Relaxed structures from a DFT study of CH3C(CH2)NC(CH3)NC(CH3)CH3 adsorbed on Ni-terminated δ-Ni2Si(100) (axes b < a < c)

They can include metastable forms and reference structures, such as a clean host or a free molecule. Learned potentials proposed many of the starting structures, and made any amorphous part.

A slab (C8H14N2Ni72Si36), relaxed in rev-vdW-DF2 with the first 48 atoms held:
132
Lattice="13.1821 0 0 -5.6624 11.904 0 0 0 25" pbc="T T F"
Ni -0.02 1.707 6
Ni 10.021 3.691 6
Ni 6.881 5.675 6
Ni 3.74 7.659 6
Ni 0.599 9.643 6
Ni -2.542 11.627 6
Ni 4.464 1.849 6.646
Ni 1.323 3.833 6.646
Ni -1.818 5.817 6.646
Ni 8.223 7.801 6.646
Ni 5.083 9.785 6.646
Ni 1.942 11.769 6.646
Si 8.826 1.8 6.872
Si 5.686 3.784 6.872
Si 2.545 5.768 6.872
Si -0.596 7.752 6.872
Si -3.737 9.736 6.872
Si 6.305 11.72 6.872
Si 2.235 1.8 7.232
Si -0.905 3.784 7.232
Si 9.136 5.768 7.232
Si 5.995 7.752 7.232
Si 2.854 9.736 7.232
Si -0.286 11.72 7.232
Ni 11.055 1.849 7.459
Ni 7.914 3.833 7.459
Ni 4.773 5.817 7.459
Ni 1.632 7.801 7.459
Ni -1.508 9.785 7.459
Ni -4.649 11.769 7.459
Ni 6.571 1.707 8.104
Ni 3.43 3.691 8.104
Ni 0.289 5.675 8.104
Ni -2.851 7.659 8.104
Ni 7.19 9.643 8.104
Ni 4.049 11.627 8.104
Ni 3.47 0.277 8.508
Ni 0.33 2.261 8.508
Ni 10.371 4.245 8.508
Ni 7.23 6.229 8.508
Ni 4.09 8.213 8.508
Ni 0.949 10.197 8.508
Ni 12.169 0.135 9.154
Ni 9.028 2.119 9.154
Ni 5.887 4.103 9.154
Ni 2.747 6.087 9.154
Ni -0.394 8.071 9.154
Ni -3.535 10.055 9.154
Si 1.527 4.144 9.32
Si -1.624 6.133 9.324
Si 8.416 8.12 9.349
Si 7.812 0.177 9.364
Si 4.67 2.163 9.351
Si 5.274 10.106 9.356
Si 1.194 0.142 9.785
Si 11.239 2.14 9.78
Si 8.086 4.115 9.786
Si 4.953 6.109 9.785
Si 1.816 8.091 9.768
Si -1.321 10.077 9.777
Ni 5.566 0.107 9.922
Ni 2.422 2.086 9.916
Ni -0.716 4.08 9.921
Ni 9.315 6.057 9.919
Ni 6.175 8.047 9.92
Ni 3.034 10.019 9.97
Ni 10.041 0.246 10.543
Ni 6.906 2.204 10.539
Ni 3.777 4.192 10.514
Ni -2.558 8.193 10.511
Ni 7.495 10.159 10.538
Ni 0.635 6.207 10.587
Ni 0.021 1.752 11.041
Ni 10.041 3.742 11.036
Ni 6.916 5.738 11.028
Ni -2.499 11.691 11.026
Ni 3.733 7.715 11.067
Ni 0.654 9.672 11.059
Ni 1.288 3.811 11.549
Ni 4.457 1.82 11.587
Ni -1.826 5.76 11.555
Ni 8.201 7.779 11.587
Ni 5.036 9.778 11.592
Ni 1.962 11.72 11.602
Si 2.523 5.674 12.05
Si -0.68 7.689 11.981
Si 8.787 1.748 12.237
Si 2.224 1.784 12.246
Ni 11.051 1.841 12.198
Ni 7.88 3.815 12.202
Ni 4.772 5.781 12.204
Si 5.961 7.751 12.243
Ni -1.538 9.771 12.185
Ni -4.647 11.73 12.203
Si -0.267 11.691 12.248
Si 6.281 11.661 12.223
Si 5.631 3.693 12.328
Si -0.906 3.774 12.272
Si 9.129 5.749 12.253
Ni 1.567 7.722 12.346
Si -3.793 9.645 12.319
Si 2.838 9.689 12.427
Ni 6.558 1.661 12.895
Ni 3.392 3.66 12.863
Ni -2.855 7.606 12.858
Ni 7.156 9.609 12.893
Ni 4.074 11.648 12.943
Ni 0.27 5.64 13.019
N 2.811 9.638 14.237
N 1.504 7.781 14.261
C 3.591 10.815 14.693
C 0.574 6.835 14.785
H -1.094 8.224 14.806
H 2.003 5.209 14.913
H 5.408 9.623 14.913
H 7.44 0.081 15.014
C 0.949 5.495 14.955
C 2.12 8.729 14.952
H -1.466 6.593 15.449
C -0.698 7.377 15.392
C 4.882 10.445 15.424
H 0.287 4.833 15.517
H 5.558 11.311 15.47
C 2.757 11.815 15.489
H 8.939 0.878 15.555
H -0.512 7.742 16.417
C 2.061 8.761 16.451
H 4.689 10.137 16.472
H 2.589 11.468 16.528
H 1.837 7.761 16.842
H 1.276 9.455 16.79
H 3.012 9.1 16.873

A slab (C8H14N2Ni72Si36), relaxed in rev-vdW-DF2 with the first 48 atoms held:
132
Lattice="13.1821 0 0 -5.6624 11.904 0 0 0 25" pbc="T T F"
Ni -0.02 1.707 6
Ni 10.021 3.691 6
Ni 6.881 5.675 6
Ni 3.74 7.659 6
Ni 0.599 9.643 6
Ni -2.542 11.627 6
Ni 4.464 1.849 6.646
Ni 1.323 3.833 6.646
Ni -1.818 5.817 6.646
Ni 8.223 7.801 6.646
Ni 5.083 9.785 6.646
Ni 1.942 11.769 6.646
Si 8.826 1.8 6.872
Si 5.686 3.784 6.872
Si 2.545 5.768 6.872
Si -0.596 7.752 6.872
Si -3.737 9.736 6.872
Si 6.305 11.72 6.872
Si 2.235 1.8 7.232
Si -0.905 3.784 7.232
Si 9.136 5.768 7.232
Si 5.995 7.752 7.232
Si 2.854 9.736 7.232
Si -0.286 11.72 7.232
Ni 11.055 1.849 7.459
Ni 7.914 3.833 7.459
Ni 4.773 5.817 7.459
Ni 1.632 7.801 7.459
Ni -1.508 9.785 7.459
Ni -4.649 11.769 7.459
Ni 6.571 1.707 8.104
Ni 3.43 3.691 8.104
Ni 0.289 5.675 8.104
Ni -2.851 7.659 8.104
Ni 7.19 9.643 8.104
Ni 4.049 11.627 8.104
Ni 3.47 0.277 8.508
Ni 0.33 2.261 8.508
Ni 10.371 4.245 8.508
Ni 7.23 6.229 8.508
Ni 4.09 8.213 8.508
Ni 0.949 10.197 8.508
Ni 12.169 0.135 9.154
Ni 9.028 2.119 9.154
Ni 5.887 4.103 9.154
Ni 2.747 6.087 9.154
Ni -0.394 8.071 9.154
Ni -3.535 10.055 9.154
Si 1.524 4.154 9.338
Si 5.284 10.086 9.273
Si 7.798 0.186 9.353
Si 4.669 2.167 9.351
Si -1.621 6.139 9.356
Si 8.422 8.12 9.389
Si 1.207 0.155 9.766
Si 11.221 2.139 9.774
Si 8.086 4.121 9.793
Si 4.965 6.105 9.753
Si 1.819 8.084 9.793
Si -1.335 10.056 9.789
Ni 5.56 0.1 9.926
Ni 2.428 2.106 9.924
Ni -0.72 4.077 9.924
Ni 9.314 6.063 9.923
Ni 3.033 10.026 9.892
Ni 6.177 8.03 9.953
Ni 6.896 2.208 10.526
Ni 0.607 6.202 10.527
Ni -2.554 8.169 10.541
Ni 7.547 10.127 10.547
Ni 9.995 0.23 10.582
Ni 3.805 4.258 10.569
Ni 0.012 1.772 11.025
Ni 10.063 3.782 11.014
Ni 0.623 9.695 11.043
Ni -2.498 11.678 11.022
Ni 6.866 5.71 11.072
Ni 3.808 7.633 11.075
Ni 5.062 9.747 11.474
Ni 4.438 1.802 11.58
Ni 1.316 3.815 11.567
Ni -1.828 5.807 11.592
Ni 8.129 7.777 11.65
Ni 1.96 11.715 11.6
Si 6.285 11.732 11.905
Si 2.512 5.701 12.148
Ni 11.02 1.875 12.183
Si 5.651 3.666 12.197
Ni 7.926 3.764 12.197
Si 9.106 5.757 12.241
Ni 1.615 7.78 12.205
Si 2.883 9.697 12.205
Ni -1.56 9.751 12.202
Ni -4.639 11.752 12.174
Si 8.781 1.659 12.339
Si 2.214 1.785 12.258
Si -0.898 3.788 12.261
Si -0.647 7.682 12.322
Si -3.834 9.636 12.317
Si -0.287 11.678 12.254
Ni 4.77 5.713 12.449
Si 5.933 7.75 12.395
Ni 6.544 1.646 12.88
Ni 3.387 3.617 12.901
Ni 0.292 5.642 12.888
Ni -2.894 7.613 12.904
Ni 7.062 9.778 12.912
Ni 4.162 11.553 13.022
N 5.521 7.593 14.186
C 5.117 6.192 14.406
H 7.2 5.513 14.453
N 5.993 9.804 14.531
H 12.976 0.199 14.648
H 3.019 6.645 14.874
C 5.427 11.052 14.863
C 6.273 5.424 15.037
C 5.452 8.658 14.988
C 4.046 11.235 15.048
H 6.028 4.356 15.132
H 3.486 4.941 15.066
H 11.619 1.221 15.205
C 3.832 5.981 15.204
H 3.373 10.385 15.153
C 12.066 0.22 15.266
H 9.378 0.259 15.519
H 6.476 5.818 16.053
H 12.372 0.028 16.311
H 3.989 6.113 16.29
H 3.813 8.392 16.395
C 4.894 8.585 16.384
H 5.383 7.763 16.925
H 5.09 9.521 16.916

A slab (C8H14N2Ni72Si36), relaxed in rev-vdW-DF2 with the first 48 atoms held:
132
Lattice="13.1821 0 0 -5.6624 11.904 0 0 0 25" pbc="T T F"
Ni -0.02 1.707 6
Ni 10.021 3.691 6
Ni 6.881 5.675 6
Ni 3.74 7.659 6
Ni 0.599 9.643 6
Ni -2.542 11.627 6
Ni 4.464 1.849 6.646
Ni 1.323 3.833 6.646
Ni -1.818 5.817 6.646
Ni 8.223 7.801 6.646
Ni 5.083 9.785 6.646
Ni 1.942 11.769 6.646
Si 8.826 1.8 6.872
Si 5.686 3.784 6.872
Si 2.545 5.768 6.872
Si -0.596 7.752 6.872
Si -3.737 9.736 6.872
Si 6.305 11.72 6.872
Si 2.235 1.8 7.232
Si -0.905 3.784 7.232
Si 9.136 5.768 7.232
Si 5.995 7.752 7.232
Si 2.854 9.736 7.232
Si -0.286 11.72 7.232
Ni 11.055 1.849 7.459
Ni 7.914 3.833 7.459
Ni 4.773 5.817 7.459
Ni 1.632 7.801 7.459
Ni -1.508 9.785 7.459
Ni -4.649 11.769 7.459
Ni 6.571 1.707 8.104
Ni 3.43 3.691 8.104
Ni 0.289 5.675 8.104
Ni -2.851 7.659 8.104
Ni 7.19 9.643 8.104
Ni 4.049 11.627 8.104
Ni 3.47 0.277 8.508
Ni 0.33 2.261 8.508
Ni 10.371 4.245 8.508
Ni 7.23 6.229 8.508
Ni 4.09 8.213 8.508
Ni 0.949 10.197 8.508
Ni 12.169 0.135 9.154
Ni 9.028 2.119 9.154
Ni 5.887 4.103 9.154
Ni 2.747 6.087 9.154
Ni -0.394 8.071 9.154
Ni -3.535 10.055 9.154
Si 7.803 0.179 9.342
Si 4.661 2.163 9.341
Si 1.518 4.152 9.348
Si -1.622 6.139 9.341
Si 5.287 10.096 9.349
Si 8.431 8.118 9.366
Si 1.185 0.146 9.784
Si 11.236 2.141 9.782
Si 8.102 4.133 9.753
Si 4.96 6.105 9.784
Si 1.815 8.077 9.785
Si -1.326 10.075 9.779
Ni 5.564 0.113 9.942
Ni 2.415 2.09 9.92
Ni -0.726 4.079 9.915
Ni 6.184 8.038 9.925
Ni 3.038 10.025 9.919
Ni 9.319 6.057 9.958
Ni 10.057 0.224 10.515
Ni 3.732 4.218 10.515
Ni 0.601 6.188 10.536
Ni 7.518 10.14 10.533
Ni 6.925 2.269 10.551
Ni -2.527 8.178 10.592
Ni 0.017 1.767 11.028
Ni 3.785 7.722 11.025
Ni 0.641 9.678 11.035
Ni -2.526 11.681 11.034
Ni 9.997 3.742 11.072
Ni 6.932 5.674 11.076
Ni 4.459 1.793 11.576
Ni 1.299 3.811 11.585
Ni -1.865 5.816 11.574
Ni 8.237 7.724 11.604
Ni 5.068 9.758 11.585
Ni 1.893 11.745 11.578
Si 8.81 1.697 12.033
Si 5.593 3.725 12.026
Ni 11.054 1.813 12.2
Si -0.942 3.783 12.229
Ni 4.734 5.804 12.2
Si -0.613 7.698 12.2
Ni 1.639 7.757 12.206
Si -3.781 9.678 12.202
Ni -1.504 9.798 12.195
Ni -4.685 11.746 12.203
Si 2.221 1.778 12.252
Si 2.483 5.672 12.34
Si 6.007 7.721 12.251
Si 2.841 9.719 12.253
Si 6.246 11.632 12.327
Si -0.285 11.723 12.306
Ni 7.844 3.734 12.394
Si 9.13 5.688 12.394
Ni 3.416 3.636 12.867
Ni 0.248 5.64 12.889
Ni 7.172 9.597 12.876
Ni 4.007 11.596 12.868
Ni 6.589 1.742 12.982
Ni -2.796 7.702 12.992
N 9.21 5.608 14.223
N 7.89 3.762 14.283
C 7.134 2.621 14.73
C -3.056 6.605 14.738
H -1.339 5.282 14.826
H 8.604 8.142 14.841
H 5.302 3.794 14.926
C -3.512 7.918 14.906
H 8.928 1.403 14.984
C 8.575 4.662 14.956
C 5.823 2.965 15.431
C -1.786 6.116 15.394
H -2.891 8.635 15.448
H 7.422 0.622 15.539
C 7.96 1.579 15.478
H 5.152 2.095 15.457
H -1.052 6.93 15.465
H -1.984 5.757 16.419
H 8.16 1.912 16.516
H 6.004 3.267 16.483
C 8.664 4.687 16.454
H 9.535 4.108 16.797
H 8.777 5.72 16.809
H 7.767 4.253 16.907

A slab (C8H14N2Ni72Si36), relaxed in rev-vdW-DF2 with the first 48 atoms held:
132
Lattice="13.1821 0 0 -5.6624 11.904 0 0 0 25" pbc="T T F"
Ni -0.02 1.707 6
Ni 10.021 3.691 6
Ni 6.881 5.675 6
Ni 3.74 7.659 6
Ni 0.599 9.643 6
Ni -2.542 11.627 6
Ni 4.464 1.849 6.646
Ni 1.323 3.833 6.646
Ni -1.818 5.817 6.646
Ni 8.223 7.801 6.646
Ni 5.083 9.785 6.646
Ni 1.942 11.769 6.646
Si 8.826 1.8 6.872
Si 5.686 3.784 6.872
Si 2.545 5.768 6.872
Si -0.596 7.752 6.872
Si -3.737 9.736 6.872
Si 6.305 11.72 6.872
Si 2.235 1.8 7.232
Si -0.905 3.784 7.232
Si 9.136 5.768 7.232
Si 5.995 7.752 7.232
Si 2.854 9.736 7.232
Si -0.286 11.72 7.232
Ni 11.055 1.849 7.459
Ni 7.914 3.833 7.459
Ni 4.773 5.817 7.459
Ni 1.632 7.801 7.459
Ni -1.508 9.785 7.459
Ni -4.649 11.769 7.459
Ni 6.571 1.707 8.104
Ni 3.43 3.691 8.104
Ni 0.289 5.675 8.104
Ni -2.851 7.659 8.104
Ni 7.19 9.643 8.104
Ni 4.049 11.627 8.104
Ni 3.47 0.277 8.508
Ni 0.33 2.261 8.508
Ni 10.371 4.245 8.508
Ni 7.23 6.229 8.508
Ni 4.09 8.213 8.508
Ni 0.949 10.197 8.508
Ni 12.169 0.135 9.154
Ni 9.028 2.119 9.154
Ni 5.887 4.103 9.154
Ni 2.747 6.087 9.154
Ni -0.394 8.071 9.154
Ni -3.535 10.055 9.154
Si 7.808 0.178 9.329
Si 4.659 2.169 9.327
Si 1.516 4.151 9.345
Si -1.623 6.139 9.345
Si 5.287 10.096 9.348
Si 8.431 8.117 9.361
Si 1.183 0.147 9.78
Si 11.238 2.14 9.783
Si 8.101 4.126 9.758
Si 4.961 6.109 9.78
Si 1.814 8.08 9.785
Si -1.327 10.072 9.779
Ni 5.564 0.12 9.905
Ni 2.417 2.089 9.92
Ni -0.727 4.08 9.917
Ni 6.185 8.037 9.925
Ni 3.038 10.026 9.92
Ni 9.318 6.056 9.956
Ni 10.059 0.225 10.513
Ni 3.728 4.224 10.51
Ni 0.6 6.193 10.536
Ni 7.519 10.14 10.531
Ni 6.931 2.259 10.594
Ni -2.525 8.178 10.593
Ni 0.023 1.769 11.025
Ni 3.781 7.723 11.029
Ni 0.643 9.696 11.038
Ni -2.528 11.674 11.031
Ni 10.006 3.738 11.066
Ni 6.939 5.674 11.08
Ni 4.449 1.805 11.567
Ni 1.3 3.817 11.58
Ni -1.868 5.815 11.582
Ni 8.24 7.733 11.598
Ni 5.071 9.758 11.582
Ni 1.891 11.773 11.569
Si 8.823 1.706 12.047
Si 5.599 3.73 11.988
Ni 11.066 1.813 12.2
Si -0.937 3.785 12.232
Ni 4.739 5.806 12.191
Si -0.616 7.692 12.203
Ni 1.633 7.772 12.206
Si -3.779 9.683 12.198
Ni -1.501 9.791 12.207
Ni -4.684 11.749 12.202
Si -0.313 11.721 12.221
Si 2.218 1.784 12.252
Si 2.486 5.685 12.321
Si 6.012 7.721 12.252
Si 2.841 9.734 12.251
Si 6.25 11.63 12.326
Ni 7.857 3.733 12.393
Si 9.128 5.695 12.385
Ni 3.413 3.643 12.859
Ni 0.256 5.643 12.888
Ni 7.174 9.597 12.876
Ni 4.014 11.6 12.864
Ni -2.791 7.713 12.998
Ni 6.504 1.746 13.08
N 9.156 5.678 14.226
N 7.815 3.864 14.284
H 7.035 0.713 14.429
C 6.82 2.945 14.691
C -3.074 6.644 14.737
H -1.395 5.272 14.785
H 5.252 4.431 14.864
C -3.481 7.971 14.917
H 8.643 8.237 14.856
C 8.413 4.827 14.96
C 7.281 1.588 15.156
H 8.371 1.527 15.282
H 4.761 2.776 15.329
C 5.584 3.506 15.361
C -1.826 6.091 15.385
H -1.07 6.881 15.501
H -2.833 8.662 15.46
H 6.747 1.274 16.066
H 5.78 3.738 16.425
C 8.256 5.001 16.441
H -2.045 5.686 16.39
H 7.327 5.555 16.648
H 8.197 4.029 16.947
H 9.084 5.58 16.864
